Relaxed crystal structures

Al3Ge (Pm-3m), relaxed in r2SCAN:
{"group": "Pm-3m", "cell": {"a": 4.044}, "sites": [["Al", "3c", 0, 0.5, 0.5], ["Ge", "1a", 0, 0, 0]]}
